Relaxed structures from a DFT study of Y-Si divacancy in YSi (Cmcm)

They can include metastable forms and reference structures, such as a clean host or a free molecule. Learned potentials proposed many of the starting structures, and made any amorphous part.

A periodic cell (47 Si and 47 Y atoms), relaxed in r2SCAN:
94
Lattice="-8.57 -10.5623 0 8.57 -10.5623 0 -8.57 0 11.5222" pbc="T T T"
Y 0.013 -19.647 0.944
Si 6.428 -11.367 0.943
Y 4.273 -9.085 0.944
Si -4.254 -6.057 0.938
Si -0.03 -6.057 0.938
Y -2.142 -3.867 0.922
Si -4.279 -16.639 0.961
Si -0.004 -16.639 0.961
Y 2.124 -14.354 0.953
Y -2.142 -14.344 0.967
Si -6.4 -11.353 0.953
Si 2.116 -11.353 0.953
Si -2.142 -11.282 0.987
Y -4.257 -9.063 1.01
Y -0.027 -9.063 1.01
Y 2.162 -3.792 0.953
Si -2.142 -20.339 2.853
Y -2.142 -17.331 2.878
Si -4.283 -15.05 2.886
Si -0.001 -15.05 2.886
Y -8.559 -12.052 2.854
Y 4.275 -12.053 2.854
Y -4.259 -12.048 2.897
Y -0.025 -12.048 2.897
Si -6.412 -9.767 2.873
Si -2.142 -9.777 2.91
Si 2.128 -9.767 2.873
Y -6.421 -6.769 2.865
Y -2.142 -6.764 2.899
Y 2.137 -6.769 2.865
Si -4.297 -4.491 2.866
Si 0.013 -4.491 2.867
Si -10.712 -11.38 4.735
Y -4.287 -19.646 4.785
Si -4.288 -16.643 4.801
Si 0.005 -16.642 4.801
Y -6.427 -14.362 4.8
Y -2.142 -14.364 4.816
Si -6.427 -11.363 4.8
Si 2.143 -11.363 4.8
Y -8.567 -9.083 4.785
Y -4.287 -9.083 4.814
Y 0.003 -9.083 4.814
Si -4.288 -6.08 4.798
Si 0.005 -6.08 4.798
Y -6.427 -3.8 4.8
Y -2.142 -3.801 4.783
Si -2.142 -11.38 4.865
Y -6.421 -17.331 6.735
Y -2.142 -17.326 6.701
Si -8.571 -15.05 6.714
Si -4.297 -15.053 6.733
Y -4.295 -12.052 6.746
Y 0.011 -12.053 6.746
Y -8.595 -12.048 6.703
Si -10.712 -9.777 6.689
Si -6.442 -9.767 6.726
Si -2.142 -9.776 6.747
Si 2.158 -9.767 6.726
Y -6.433 -6.769 6.735
Y -2.142 -6.769 6.721
Si -8.557 -4.491 6.733
Si -4.283 -4.488 6.714
Y -4.259 -1.486 6.703
Si -8.574 -16.639 8.638
Y -6.446 -14.354 8.647
Y -10.712 -14.344 8.633
Si -6.454 -11.353 8.647
Si -10.712 -11.282 8.613
Y -12.827 -9.063 8.589
Y -8.597 -9.063 8.589
Si -4.28 -6.076 8.638
Y -6.408 -3.792 8.647
Si -6.399 -0.79 8.647
Si -4.254 -16.619 8.661
Y -2.142 -14.43 8.678
Si -2.142 -11.367 8.657
Y -4.297 -9.085 8.655
Y 0.013 -9.085 8.655
Si -8.6 -6.057 8.661
Y -10.712 -17.332 10.561
Y -6.451 -17.323 10.561
Si -4.309 -15.058 10.561
Si -8.584 -15.035 10.561
Y -4.3 -12.063 10.561
Y -12.797 -12.023 10.561
Y -8.627 -12.023 10.561
Si -2.142 -9.785 10.561
Si -14.918 -9.747 10.561
Si -6.505 -9.747 10.561
Y -6.403 -6.761 10.561
Si -8.545 -4.495 10.561
Si -4.27 -4.472 10.561
Y -8.554 -1.501 10.561

A periodic cell (47 Si and 47 Y atoms), relaxed in r2SCAN:
94
Lattice="-8.57 -10.5623 0 8.57 -10.5623 0 -8.57 0 11.5222" pbc="T T T"
Y 0.018 -19.643 0.938
Si 0.011 -16.644 0.948
Si -6.413 -11.359 0.944
Si -4.286 -6.09 0.946
Si -4.289 -16.627 0.951
Y -2.14 -14.35 0.953
Y 2.134 -14.361 0.961
Si 2.124 -11.359 0.961
Si 6.428 -11.352 0.952
Si -2.141 -11.332 1.006
Y -4.258 -9.084 1.029
Y -0.032 -9.081 0.997
Y 4.268 -9.075 0.951
Si -0.011 -6.073 0.954
Y -2.143 -3.794 0.967
Y 2.151 -3.788 0.95
Si -2.139 -20.327 2.863
Y -2.144 -17.325 2.868
Si -0.001 -15.057 2.882
Si -4.284 -15.041 2.873
Y -4.266 -12.053 2.901
Y -0.021 -12.052 2.888
Y -8.558 -12.045 2.858
Y 4.278 -12.049 2.857
Si -6.422 -9.764 2.872
Si -2.137 -9.786 2.921
Si 2.129 -9.766 2.883
Y -6.429 -6.766 2.879
Y -2.142 -6.772 2.868
Y 2.14 -6.766 2.868
Si -4.288 -4.473 2.884
Si 0.006 -4.486 2.876
Y -4.286 -19.652 4.773
Si -4.287 -16.657 4.812
Si -0.015 -16.645 4.807
Y -6.423 -14.369 4.797
Y -2.143 -14.372 4.819
Si -6.424 -11.363 4.791
Si -2.141 -11.358 4.848
Si 2.133 -11.362 4.811
Si -10.701 -11.349 4.757
Y -8.573 -9.081 4.799
Y -4.286 -9.074 4.803
Y 0.008 -9.082 4.823
Si -4.287 -6.07 4.802
Si 0.013 -6.088 4.805
Y -6.432 -3.798 4.807
Y -2.139 -3.807 4.779
Y -6.401 -17.357 6.738
Y -2.171 -17.356 6.73
Si -8.56 -15.074 6.717
Si -4.286 -15.042 6.719
Y -8.556 -12.072 6.685
Y -0.004 -12.055 6.743
Y -4.29 -12.042 6.725
Si -10.726 -9.827 6.709
Si -6.428 -9.767 6.713
Si -2.147 -9.767 6.737
Si 2.173 -9.803 6.739
Y -6.43 -6.767 6.727
Y -2.145 -6.765 6.727
Si -8.577 -4.498 6.728
Si -4.284 -4.48 6.718
Y -4.264 -1.423 6.754
Si -8.554 -16.655 8.643
Si -4.282 -16.561 8.645
Y -6.43 -14.354 8.639
Y -2.146 -14.354 8.642
Y -10.707 -14.347 8.637
Si -10.633 -11.384 8.563
Si -6.433 -11.36 8.643
Y -8.564 -9.107 8.589
Y -0.019 -9.089 8.649
Si -8.596 -6.104 8.638
Si -4.29 -6.065 8.642
Y -6.424 -3.782 8.641
Si -6.429 -0.789 8.646
Si -2.155 -11.352 8.654
Y -4.3 -9.076 8.652
Y -6.392 -17.351 10.548
Y -12.776 -11.943 10.518
Si -14.908 -9.786 10.543
Y -10.717 -17.325 10.557
Si -8.564 -15.05 10.556
Si -4.286 -15.03 10.567
Y -8.612 -12.028 10.56
Y -4.295 -12.037 10.572
Si -6.482 -9.763 10.565
Si -2.148 -9.765 10.565
Y -6.444 -6.769 10.557
Y -10.737 -6.728 10.562
Si -8.579 -4.49 10.556
Si -4.285 -4.458 10.556
Y -8.565 -1.485 10.559

A periodic cell (47 Si and 47 Y atoms), relaxed in r2SCAN:
94
Lattice="-8.57 -10.5623 0 8.57 -10.5623 0 -8.57 0 11.5222" pbc="T T T"
Y -0.002 -19.635 0.942
Si -6.391 -11.329 0.937
Y -4.219 -9.179 0.922
Y 2.174 -3.775 0.941
Si -4.287 -16.652 0.963
Si -0.008 -16.625 0.95
Y 2.134 -14.363 0.955
Y -2.174 -14.321 0.95
Si 2.125 -11.364 0.962
Si 6.419 -11.356 0.95
Si -2.118 -11.303 1.033
Y -0.028 -9.077 1.002
Y 4.266 -9.089 0.957
Si -4.281 -6.097 0.96
Si 0.008 -6.064 0.96
Y -2.144 -3.8 0.956
Y -8.555 -12.042 2.846
Si -2.142 -20.331 2.86
Y -2.143 -17.324 2.879
Si -0.012 -15.054 2.876
Si -4.284 -15.04 2.869
Y -0.008 -12.054 2.903
Y 4.277 -12.051 2.87
Y -4.259 -12.041 2.902
Si -6.413 -9.762 2.856
Si -2.12 -9.786 2.926
Si 2.134 -9.767 2.885
Y -6.426 -6.772 2.865
Y -2.138 -6.774 2.87
Y 2.142 -6.764 2.881
Si -4.289 -4.498 2.872
Si 0.016 -4.477 2.87
Si -10.706 -11.355 4.745
Y -4.282 -19.636 4.784
Si -4.284 -16.654 4.811
Si 0.003 -16.636 4.8
Y -6.425 -14.362 4.804
Y -2.142 -14.367 4.827
Si -6.426 -11.36 4.788
Si 2.144 -11.359 4.814
Y -8.561 -9.073 4.779
Y -4.282 -9.073 4.817
Y 0.009 -9.073 4.823
Si -4.284 -6.091 4.791
Si 0.003 -6.074 4.802
Y -6.425 -3.799 4.797
Y -2.142 -3.805 4.775
Si -2.136 -11.355 4.857
Y -6.426 -17.335 6.736
Y -2.138 -17.337 6.732
Si -8.582 -15.054 6.726
Si -4.289 -15.06 6.73
Y -8.578 -12.054 6.699
Y -4.293 -12.051 6.732
Si -10.69 -9.786 6.676
Si -6.436 -9.767 6.717
Si -2.142 -9.768 6.742
Si 2.157 -9.762 6.746
Y -6.428 -6.764 6.721
Y -2.143 -6.762 6.723
Si -8.554 -4.477 6.731
Si -4.284 -4.478 6.733
Y -4.259 -1.478 6.7
Y 0.015 -12.042 6.755
Si -4.281 -16.66 8.642
Y -6.436 -14.363 8.647
Y -2.144 -14.362 8.646
Si -6.446 -11.364 8.639
Si -10.688 -11.303 8.569
Y -8.598 -9.077 8.6
Y -4.304 -9.089 8.644
Si -8.562 -6.064 8.642
Si -4.287 -6.09 8.639
Si -8.578 -16.625 8.651
Y -10.744 -14.321 8.652
Si -2.151 -11.356 8.651
Y -12.789 -9.179 8.68
Y -0.002 -9.073 8.66
Y -6.396 -3.775 8.661
Si -6.39 -0.767 8.665
Y -6.415 -17.354 10.562
Y -10.719 -17.334 10.562
Si -4.288 -15.06 10.562
Si -8.592 -15.016 10.562
Y -4.3 -12.055 10.562
Y -8.613 -12.003 10.562
Si -14.978 -9.776 10.562
Si -6.485 -9.766 10.562
Si -2.161 -9.773 10.562
Y -6.439 -6.781 10.562
Y -10.704 -6.71 10.562
Si -4.285 -4.571 10.562
Si -8.553 -4.467 10.562
Y -8.596 -1.474 10.562

A periodic cell (47 Si and 47 Y atoms), relaxed in r2SCAN:
94
Lattice="-8.57 -10.5623 0 8.57 -10.5623 0 -8.57 0 11.5222" pbc="T T T"
Y 0.032 -19.634 0.929
Si -4.284 -16.634 0.943
Si 6.425 -11.365 0.945
Si -6.378 -11.329 0.937
Y 4.265 -9.074 0.936
Y -0.131 -8.998 0.886
Y -2.168 -3.842 0.948
Y 2.173 -3.768 0.947
Si 0.006 -16.635 0.963
Y -2.137 -14.343 0.952
Y 2.091 -14.315 1.014
Si -2.14 -11.286 0.973
Si 2.09 -11.321 0.958
Y -4.193 -9.015 0.958
Si -4.277 -5.985 0.997
Si -0.032 -5.986 0.974
Si -2.138 -20.328 2.843
Si -4.277 -15.05 2.843
Y -8.543 -12.041 2.839
Y 2.123 -6.761 2.846
Y -2.143 -17.336 2.86
Si -0.018 -15.05 2.902
Y -4.247 -12.032 2.865
Y -0.039 -12.029 2.889
Y 4.253 -12.029 2.874
Si -6.385 -9.755 2.855
Si -2.137 -9.759 2.897
Si 2.093 -9.743 2.852
Y -6.421 -6.763 2.88
Y -2.144 -6.748 2.921
Si -4.32 -4.487 2.935
Si 0.023 -4.47 2.882
Si -10.711 -11.378 4.72
Y -4.292 -19.642 4.787
Si -0.014 -16.651 4.808
Si -4.294 -16.633 4.764
Y -6.396 -14.356 4.795
Y -2.171 -14.371 4.819
Si -6.41 -11.355 4.779
Si 2.124 -11.352 4.8
Y -8.556 -9.089 4.768
Y -4.277 -9.081 4.817
Y 0.006 -9.077 4.828
Si -4.299 -6.08 4.828
Si 0.015 -6.078 4.801
Y -6.462 -3.802 4.843
Y -2.142 -3.808 4.792
Si -2.14 -11.377 4.859
Si -10.692 -9.86 6.624
Y -2.176 -17.366 6.697
Y -6.399 -17.335 6.686
Si -8.553 -15.051 6.716
Si -4.306 -15.099 6.698
Y -8.57 -12.078 6.669
Y -4.288 -12.067 6.743
Si -6.434 -9.779 6.713
Si 2.189 -9.765 6.737
Y -2.129 -6.773 6.735
Si -4.293 -4.496 6.731
Y -4.271 -1.505 6.683
Y -0.003 -12.06 6.757
Si -2.137 -9.791 6.755
Y -6.464 -6.783 6.756
Si -8.628 -4.506 6.757
Si -8.511 -16.647 8.642
Y -10.705 -14.368 8.629
Y -6.404 -14.367 8.647
Si -10.704 -11.378 8.572
Si -6.451 -11.373 8.63
Y -12.663 -9.082 8.626
Y -8.629 -9.105 8.582
Si -4.288 -6.082 8.645
Si -6.386 -0.793 8.64
Y -2.258 -14.568 8.742
Si -2.146 -11.392 8.664
Y -4.3 -9.086 8.652
Y 0.038 -9.076 8.655
Si -8.629 -6.099 8.696
Y -6.436 -3.802 8.659
Si -10.557 -7.234 9.647
Y -12.786 -12.033 10.547
Si -6.516 -9.758 10.549
Si -14.87 -9.726 10.543
Si -4.273 -4.485 10.549
Y -10.698 -17.335 10.553
Y -6.396 -17.29 10.607
Si -8.568 -15.041 10.563
Y -8.625 -12.043 10.553
Y -4.316 -12.044 10.568
Si -2.138 -9.786 10.559
Y -6.432 -6.767 10.57
Si -8.549 -4.431 10.599
Y -8.548 -1.486 10.56
Si -4.399 -14.965 10.68

A periodic cell (47 Si and 47 Y atoms), relaxed in r2SCAN:
94
Lattice="-8.57 -10.5623 0 8.57 -10.5623 0 -8.57 0 11.5222" pbc="T T T"
Y 0.006 -19.641 0.919
Si -4.3 -16.624 0.93
Si -0.001 -16.641 0.927
Y 2.122 -14.358 0.941
Y -2.152 -14.348 0.932
Si -6.425 -11.356 0.925
Si 2.112 -11.357 0.941
Si 6.415 -11.35 0.932
Y 4.256 -9.073 0.931
Si -4.297 -6.089 0.926
Si -0.023 -6.072 0.934
Y -2.154 -3.792 0.946
Y 2.139 -3.786 0.929
Si -2.153 -11.328 0.986
Y -4.272 -9.083 1.009
Y -0.042 -9.079 0.979
Si -2.15 -20.325 2.844
Y -2.156 -17.322 2.848
Y -8.57 -12.043 2.839
Y 4.267 -12.047 2.838
Y -2.153 -6.769 2.849
Y 2.128 -6.764 2.848
Si -0.013 -15.055 2.861
Si -4.296 -15.038 2.853
Y -4.278 -12.05 2.881
Y -0.034 -12.049 2.869
Si -6.434 -9.761 2.852
Si -2.149 -9.782 2.9
Si 2.117 -9.763 2.864
Y -6.441 -6.764 2.858
Si -4.3 -4.47 2.864
Si -0.005 -4.484 2.856
Si -10.713 -11.347 4.738
Y -4.297 -19.65 4.754
Si -4.298 -16.654 4.792
Si -0.026 -16.643 4.787
Y -6.434 -14.366 4.776
Y -2.155 -14.369 4.798
Si -6.435 -11.36 4.771
Si -2.153 -11.355 4.827
Si 2.12 -11.359 4.792
Y -8.585 -9.078 4.779
Y -4.298 -9.071 4.783
Y -0.005 -9.079 4.803
Si -4.298 -6.066 4.781
Si 0.002 -6.085 4.785
Y -6.444 -3.795 4.787
Y -2.15 -3.804 4.76
Y -6.412 -17.353 6.718
Y -2.183 -17.353 6.709
Si -8.571 -15.07 6.697
Si -4.297 -15.039 6.699
Y -8.567 -12.068 6.665
Y -0.017 -12.052 6.723
Y -4.302 -12.039 6.705
Si -10.738 -9.823 6.691
Si -6.44 -9.764 6.693
Si -2.158 -9.764 6.717
Si 2.16 -9.8 6.719
Y -6.442 -6.764 6.706
Y -2.157 -6.761 6.707
Si -8.589 -4.495 6.708
Si -4.296 -4.477 6.697
Y -4.276 -1.419 6.734
Si -10.645 -11.379 8.545
Si -8.566 -16.651 8.623
Si -4.294 -16.558 8.624
Y -6.442 -14.351 8.619
Y -2.158 -14.351 8.622
Y -10.719 -14.344 8.616
Si -6.444 -11.357 8.623
Si -2.167 -11.349 8.634
Y -8.575 -9.104 8.569
Y -4.312 -9.073 8.632
Y -0.032 -9.086 8.629
Si -8.608 -6.101 8.617
Si -4.302 -6.062 8.621
Y -6.436 -3.779 8.621
Si -6.441 -0.786 8.626
Y -10.729 -17.322 10.536
Y -6.404 -17.349 10.527
Si -8.576 -15.047 10.535
Si -4.297 -15.029 10.547
Y -8.624 -12.025 10.54
Y -12.789 -11.94 10.497
Si -14.921 -9.784 10.523
Si -6.493 -9.762 10.545
Si -2.16 -9.763 10.545
Y -6.455 -6.767 10.536
Y -10.749 -6.727 10.54
Si -8.59 -4.489 10.536
Si -4.296 -4.456 10.535
Y -8.578 -1.483 10.539
Y -4.306 -12.035 10.552

A periodic cell (47 Si and 47 Y atoms), relaxed in r2SCAN:
94
Lattice="-8.57 -10.5623 0 8.57 -10.5623 0 -8.57 0 11.5222" pbc="T T T"
Y -0.013 -19.63 0.916
Si -4.304 -16.622 0.904
Si -0.004 -16.631 0.924
Y 2.149 -14.351 0.947
Y -2.15 -14.346 0.904
Si -6.459 -11.345 0.917
Si -2.15 -11.345 0.916
Si 2.124 -11.348 0.936
Si 6.407 -11.348 0.936
Y -0.025 -9.067 0.915
Y 4.266 -9.067 0.929
Si -0.033 -6.069 0.924
Y -2.187 -3.788 0.947
Y 2.113 -3.784 0.905
Y -4.304 -9.072 0.95
Si -4.304 -6.06 0.961
Y -2.159 -17.315 2.836
Si -4.304 -15.018 2.785
Y -4.304 -12.035 2.834
Y -0.02 -12.036 2.85
Si -6.451 -9.756 2.849
Si -2.158 -9.756 2.849
Y 2.121 -6.753 2.836
Si -2.158 -20.318 2.852
Si -0.019 -15.035 2.85
Y -8.589 -12.036 2.85
Y 4.266 -12.035 2.866
Si 2.119 -9.756 2.852
Y -6.449 -6.753 2.865
Y -2.159 -6.753 2.865
Si -4.304 -4.456 2.916
Si -0.019 -4.473 2.85
Si -4.304 -16.622 4.74
Y -4.304 -19.635 4.751
Si -0.033 -16.631 4.777
Y -6.421 -14.351 4.753
Y -2.187 -14.35 4.753
Si -10.719 -11.346 4.783
Si -6.445 -11.348 4.764
Si -2.163 -11.348 4.764
Si 2.111 -11.345 4.783
Y -8.595 -9.067 4.785
Y -4.304 -9.067 4.772
Y -0.013 -9.067 4.785
Si -4.304 -6.06 4.797
Si -0.004 -6.069 4.777
Y -6.457 -3.784 4.796
Y -2.151 -3.784 4.796
Y -6.418 -17.336 6.64
Y -2.189 -17.336 6.639
Si -4.304 -15.117 6.663
Si -8.562 -15.046 6.697
Y -4.304 -12.054 6.683
Y -8.57 -12.045 6.697
Y -0.038 -12.044 6.697
Si -10.762 -9.779 6.712
Si -6.442 -9.76 6.689
Si -2.167 -9.76 6.689
Si 2.154 -9.78 6.712
Y -6.459 -6.752 6.705
Y -2.149 -6.752 6.706
Si -8.616 -4.483 6.697
Si -4.304 -4.469 6.707
Y -4.304 -1.407 6.728
Si -8.511 -16.651 8.611
Y -6.389 -14.376 8.611
Y -2.219 -14.376 8.611
Y -10.716 -14.335 8.611
Si -6.432 -11.364 8.611
Si -2.177 -11.364 8.611
Si -10.707 -11.341 8.611
Y -8.566 -9.075 8.611
Y -4.304 -9.066 8.612
Y -0.043 -9.075 8.611
Si -8.667 -6.089 8.611
Si -4.304 -6.051 8.611
Y -6.462 -3.773 8.611
Si -6.472 -0.778 8.611
Y -10.719 -17.314 10.517
Si -8.562 -15.046 10.525
Y -4.304 -12.054 10.54
Y -12.874 -11.969 10.494
Y -8.57 -12.045 10.525
Si -14.986 -9.779 10.511
Si -10.763 -9.78 10.51
Si -6.442 -9.759 10.534
Si -2.167 -9.76 10.534
Y -6.459 -6.751 10.517
Si -8.616 -4.483 10.525
Si -4.304 -4.469 10.516
Y -8.608 -1.482 10.526
Y -6.419 -17.336 10.583
Si -4.304 -15.117 10.559
Y -10.759 -6.773 10.583
